Relaxed surfaces of Sc5Hf5C2N8 (Cmmm)

Miller indices refer to the conventional cell with roughly a = 4.5 Å, b = 22.6 Å, c = 4.5 Å. A slab's termination, or an adsorbate's site, needn't be the most stable one. Unless it was free, the lattice is the bulk crystal's, which may come from another functional.

A (010) slab (2 C, 5 Hf, 8 N and 5 Sc atoms), relaxed in RPBE:
20
Lattice="4.5827 0 0 0 4.5819 0 0 0 24.2185" pbc="T T F"
Sc 0 0 7.573
N 2.291 0 7.561
N 0 2.291 7.563
Sc 2.291 2.291 7.592
N 0 0 9.739
Hf 2.291 0 9.825
Hf 0 2.291 9.825
N 2.291 2.291 9.758
Sc 0 0 12.109
C 2.291 0 12.109
C 0 2.291 12.109
Hf 2.291 2.291 12.109
Hf 2.291 0 14.393
Hf 0 2.291 14.393
N 0 0 14.479
N 2.291 2.291 14.461
Sc 0 0 16.645
Sc 2.291 2.291 16.627
N 2.291 0 16.658
N 0 2.291 16.655

A (010) slab with H added as an adsorbate (4 C, 1 H, 10 Hf, 16 N and 10 Sc atoms), relaxed in RPBE with the first 24 atoms held:
41
Lattice="4.5827 4.5819 0 -4.5827 4.5819 0 0 0 24.2185" pbc="T T F"
Sc 0 0 6.323
Sc -2.291 2.291 6.342
N 0 2.291 6.313
Sc 2.291 2.291 6.342
N -2.291 4.582 6.311
Sc 0 4.582 6.323
N 2.291 4.582 6.311
N 0 6.873 6.313
N 0 0 8.489
N -2.291 2.291 8.508
N 2.291 2.291 8.508
N 0 4.582 8.489
Hf 0 2.291 8.575
Hf -2.291 4.582 8.575
Hf 2.291 4.582 8.575
Hf 0 6.873 8.575
Sc 0 0 10.859
Hf -2.291 2.291 10.859
C 0 2.291 10.859
Hf 2.291 2.291 10.859
C -2.291 4.582 10.859
Sc 0 4.582 10.859
C 2.291 4.582 10.859
C 0 6.873 10.859
Hf 0 2.291 13.126
Hf -2.291 4.582 13.073
Hf 2.291 4.582 13.104
Hf 0 6.873 13.126
N -2.291 2.301 13.21
N -4.571 4.582 13.232
N -0.011 4.582 13.232
N -2.291 6.862 13.21
N 0 2.291 15.429
Sc 2.291 2.352 15.355
Sc 0.063 4.582 15.374
N 2.291 4.582 15.427
Sc 4.52 4.582 15.374
Sc 2.291 6.811 15.355
N 0 6.873 15.429
N -2.291 4.582 15.597
H -2.291 4.582 16.635

A (010) slab with H added as an adsorbate (4 C, 1 H, 10 Hf, 16 N and 10 Sc atoms), relaxed in RPBE with the first 24 atoms held:
41
Lattice="4.5827 4.5819 0 -4.5827 4.5819 0 0 0 24.2185" pbc="T T F"
Sc 0 0 6.323
Sc -2.291 2.291 6.342
N 0 2.291 6.313
Sc 2.291 2.291 6.342
N -2.291 4.582 6.311
Sc 0 4.582 6.323
N 2.291 4.582 6.311
N 0 6.873 6.313
N 0 0 8.489
N -2.291 2.291 8.508
N 2.291 2.291 8.508
N 0 4.582 8.489
Hf 0 2.291 8.575
Hf -2.291 4.582 8.575
Hf 2.291 4.582 8.575
Hf 0 6.873 8.575
Sc 0 0 10.859
Hf -2.291 2.291 10.859
C 0 2.291 10.859
Hf 2.291 2.291 10.859
C -2.291 4.582 10.859
Sc 0 4.582 10.859
C 2.291 4.582 10.859
C 0 6.873 10.859
N 0 0 13.24
N -2.291 2.29 13.207
Hf 0.019 2.291 13.172
N 2.291 2.291 13.19
Hf -2.291 4.601 13.172
N 0 4.581 13.24
Hf 2.291 4.562 13.172
Hf -0.019 6.872 13.172
Sc 0 -0.001 15.447
N -0.027 2.29 15.376
N -2.291 4.554 15.377
Sc 0 4.581 15.447
N 2.291 4.608 15.377
N 0.027 6.872 15.376
Sc 2.291 6.872 15.392
Sc 2.291 2.291 15.675
H -2.291 6.871 17.563

A (010) slab with H added as an adsorbate (4 C, 1 H, 10 Hf, 16 N and 10 Sc atoms), relaxed in RPBE with the first 24 atoms held:
41
Lattice="4.5827 4.5819 0 -4.5827 4.5819 0 0 0 24.2185" pbc="T T F"
Sc 0 0 6.323
Sc -2.291 2.291 6.342
N 0 2.291 6.313
Sc 2.291 2.291 6.342
N -2.291 4.582 6.311
Sc 0 4.582 6.323
N 2.291 4.582 6.311
N 0 6.873 6.313
N 0 0 8.489
N -2.291 2.291 8.508
N 2.291 2.291 8.508
N 0 4.582 8.489
Hf 0 2.291 8.575
Hf -2.291 4.582 8.575
Hf 2.291 4.582 8.575
Hf 0 6.873 8.575
Sc 0 0 10.859
Hf -2.291 2.291 10.859
C 0 2.291 10.859
Hf 2.291 2.291 10.859
C -2.291 4.582 10.859
Sc 0 4.582 10.859
C 2.291 4.582 10.859
C 0 6.873 10.859
N 0 0 13.24
Hf 0.009 2.279 13.159
N 2.287 2.287 13.233
Hf -2.303 4.591 13.159
N 0.011 4.593 13.209
Hf 2.305 4.566 13.179
Hf -0.016 6.887 13.18
N 2.282 6.864 13.199
N -0.064 2.359 15.305
N -2.223 4.518 15.305
Sc -2.282 2.3 15.374
Sc -0.006 4.576 15.393
N 2.299 4.575 15.42
N -0.007 6.88 15.42
Sc 0.04 0.04 15.589
Sc 2.227 2.227 15.574
H 1.124 1.125 17.09
